Relaxed structures: Fm-3m NaF(100) on Pnnm CaBr2(100)

6 cells of NaF(100) on 2 of CaBr2(100), with [001] along [001]; the film is strained by +1.1% and −4.7% in the plane and +0.9% along its normal. The learned potential PET-MAD placed the film on the substrate, for up to three pairs of terminations. DFT then relaxed up to 6 Å on each side of the interface, with the rest of the substrate held and the rest of the film rigid, and the same atoms of each slab alone.

The interface (24 Br, 12 Ca, 48 F and 48 Na atoms), relaxed in r2SCAN+rVV10:
132
Lattice="4.3331 0 0 0 13.7926 0 0 0 51.84" pbc="T T F"
Br 0 2.898 6.669
Br 0 9.795 6.669
Ca 2.167 3.378 8.383
Ca 2.167 10.275 8.383
Br 2.165 0.948 9.943
Br 2.165 7.845 9.943
Br 0 4.471 10.025
Br 0 11.367 10.025
Ca 4.332 6.867 11.614
Ca 4.332 13.764 11.614
Br 2.167 5.697 13.107
Br 2.167 12.593 13.107
Br 0 2.249 13.435
Br 0 9.145 13.435
Ca 2.167 3.448 14.92
Ca 2.167 10.344 14.92
Br 0 4.648 16.405
Br 0 11.544 16.405
Br 2.167 1.2 16.733
Br 2.167 8.096 16.733
Ca 0 0 18.218
Ca 0 6.896 18.218
Br 2.167 5.697 19.703
Br 2.167 12.593 19.703
Br 0 2.249 20.03
Br 0 9.145 20.03
Ca 2.168 3.449 21.512
Ca 2.165 10.345 21.512
Br 0.005 4.833 22.8
Br 4.328 11.728 22.801
Br 2.107 1.528 23.658
Br 2.223 8.426 23.662
Ca 0.072 6.814 24.826
Ca 4.258 13.711 24.825
Br 2.244 5.626 26.133
Br 2.086 12.528 26.135
F 3.27 0.015 29.035
F 1.069 2.275 28.955
Na 1.069 4.592 29.015
F 1.011 6.91 29.025
F 3.212 9.171 28.96
Na 3.213 11.49 29.023
Na 3.235 2.302 29.066
F 3.239 4.572 29.1
Na 3.181 6.865 29.063
Na 1.046 9.197 29.062
F 1.043 11.468 29.096
Na 1.1 13.759 29.06
F 1.074 0 31.346
Na 1.063 2.294 31.325
F 3.23 2.287 31.345
F 1.061 4.587 31.339
Na 1.04 6.881 31.342
F 3.207 6.897 31.346
F 1.05 9.181 31.343
Na 3.217 9.191 31.331
F 3.22 11.484 31.342
Na 3.24 13.781 31.348
Na 3.228 4.592 31.366
Na 1.054 11.486 31.363
F 1.061 2.297 33.643
F 1.053 6.891 33.647
F 3.222 9.193 33.644
F 3.23 13.787 33.649
Na 1.064 0 33.652
Na 3.228 2.295 33.651
Na 1.058 4.593 33.651
F 3.225 4.596 33.654
Na 3.219 6.898 33.653
Na 1.055 9.188 33.651
F 1.057 11.491 33.653
Na 3.223 11.49 33.653
F 1.058 0 35.957
Na 3.225 0 35.957
Na 1.058 2.298 35.957
F 3.225 2.298 35.957
F 1.058 4.597 35.957
Na 3.225 4.597 35.957
Na 1.058 6.896 35.957
F 3.225 6.896 35.957
F 1.058 9.195 35.957
Na 3.225 9.195 35.957
Na 1.058 11.493 35.957
F 3.225 11.493 35.957
Na 1.058 0 38.25
F 3.225 0 38.25
F 1.058 2.298 38.25
Na 3.225 2.298 38.25
Na 1.058 4.597 38.25
F 3.225 4.597 38.25
F 1.058 6.896 38.25
Na 3.225 6.896 38.25
Na 1.058 9.195 38.25
F 3.225 9.195 38.25
F 1.058 11.493 38.25
Na 3.225 11.493 38.25
F 1.058 0 40.544
Na 3.225 0 40.544
Na 1.058 2.298 40.544
F 3.225 2.298 40.544
F 1.058 4.597 40.544
Na 3.225 4.597 40.544
Na 1.058 6.896 40.544
F 3.225 6.896 40.544
F 1.058 9.195 40.544
Na 3.225 9.195 40.544
Na 1.058 11.493 40.544
F 3.225 11.493 40.544
F 3.232 0.002 42.846
F 1.065 2.301 42.846
F 3.232 4.6 42.846
F 1.065 6.899 42.846
F 3.232 9.197 42.846
F 1.065 11.496 42.846
Na 1.063 0.005 42.853
Na 3.23 2.303 42.853
Na 1.063 4.602 42.853
Na 3.23 6.901 42.853
Na 1.063 9.2 42.853
Na 3.23 11.498 42.853
Na 3.225 -0.001 45.14
Na 1.058 2.298 45.14
Na 3.225 4.596 45.14
Na 1.058 6.895 45.14
Na 3.225 9.194 45.14
Na 1.058 11.493 45.14
F 1.059 -0.001 45.179
F 3.226 2.297 45.179
F 1.059 4.596 45.179
F 3.226 6.895 45.179
F 1.059 9.194 45.179
F 3.226 11.492 45.179

The strained slab of Fm-3m NaF(100) alone (48 F and 48 Na atoms), relaxed in r2SCAN+rVV10:
96
Lattice="4.3331 0 0 0 13.7926 0 0 0 30.24" pbc="T T F"
Na 1.058 0.007 7.068
F 3.225 0.008 7.053
F 1.058 2.307 7.052
Na 3.224 2.307 7.069
Na 1.058 4.605 7.072
F 3.224 4.606 7.056
F 1.057 6.905 7.054
Na 3.224 6.904 7.071
Na 1.057 9.204 7.07
F 3.224 9.203 7.055
F 1.058 11.501 7.055
Na 3.225 11.502 7.072
F 1.058 0.008 9.37
Na 3.224 0.008 9.366
Na 1.057 2.306 9.365
F 3.224 2.307 9.37
F 1.057 4.606 9.371
Na 3.223 4.606 9.37
Na 1.057 6.907 9.366
F 3.224 6.906 9.372
F 1.057 9.204 9.372
Na 3.223 9.204 9.368
Na 1.058 11.502 9.368
F 3.225 11.502 9.371
Na 1.059 0.009 11.676
F 3.226 0.009 11.676
F 1.059 2.307 11.675
Na 3.225 2.306 11.676
Na 1.058 4.606 11.677
F 3.225 4.605 11.676
F 1.059 6.905 11.677
Na 3.225 6.905 11.677
Na 1.059 9.204 11.679
F 3.225 9.204 11.677
F 1.06 11.503 11.677
Na 3.227 11.503 11.675
F 1.059 0.007 13.982
Na 3.226 0.007 13.982
Na 1.059 2.306 13.982
F 3.226 2.306 13.982
F 1.059 4.605 13.982
Na 3.226 4.605 13.982
Na 1.059 6.904 13.982
F 3.226 6.904 13.982
F 1.059 9.202 13.982
Na 3.226 9.202 13.982
Na 1.059 11.501 13.982
F 3.226 11.501 13.982
Na 1.059 0.007 16.276
F 3.226 0.007 16.276
F 1.059 2.306 16.276
Na 3.226 2.306 16.276
Na 1.059 4.605 16.276
F 3.226 4.605 16.276
F 1.059 6.904 16.276
Na 3.226 6.904 16.276
Na 1.059 9.202 16.276
F 3.226 9.202 16.276
F 1.059 11.501 16.276
Na 3.226 11.501 16.276
F 1.059 0.007 18.569
Na 3.226 0.007 18.569
Na 1.059 2.306 18.569
F 3.226 2.306 18.569
F 1.059 4.605 18.569
Na 3.226 4.605 18.569
Na 1.059 6.904 18.569
F 3.226 6.904 18.569
F 1.059 9.202 18.569
Na 3.226 9.202 18.569
Na 1.059 11.501 18.569
F 3.226 11.501 18.569
Na 1.064 0.012 20.878
F 3.233 0.01 20.871
F 1.066 2.309 20.871
Na 3.231 2.311 20.878
Na 1.064 4.61 20.878
F 3.233 4.608 20.871
F 1.066 6.907 20.871
Na 3.231 6.909 20.878
Na 1.064 9.207 20.878
F 3.233 9.205 20.871
F 1.066 11.504 20.871
Na 3.231 11.506 20.878
F 1.06 0.007 23.205
Na 3.226 0.007 23.166
Na 1.059 2.306 23.166
F 3.227 2.305 23.205
F 1.06 4.604 23.205
Na 3.226 4.604 23.166
Na 1.059 6.903 23.166
F 3.227 6.903 23.205
F 1.06 9.201 23.205
Na 3.226 9.202 23.166
Na 1.059 11.501 23.166
F 3.227 11.5 23.205
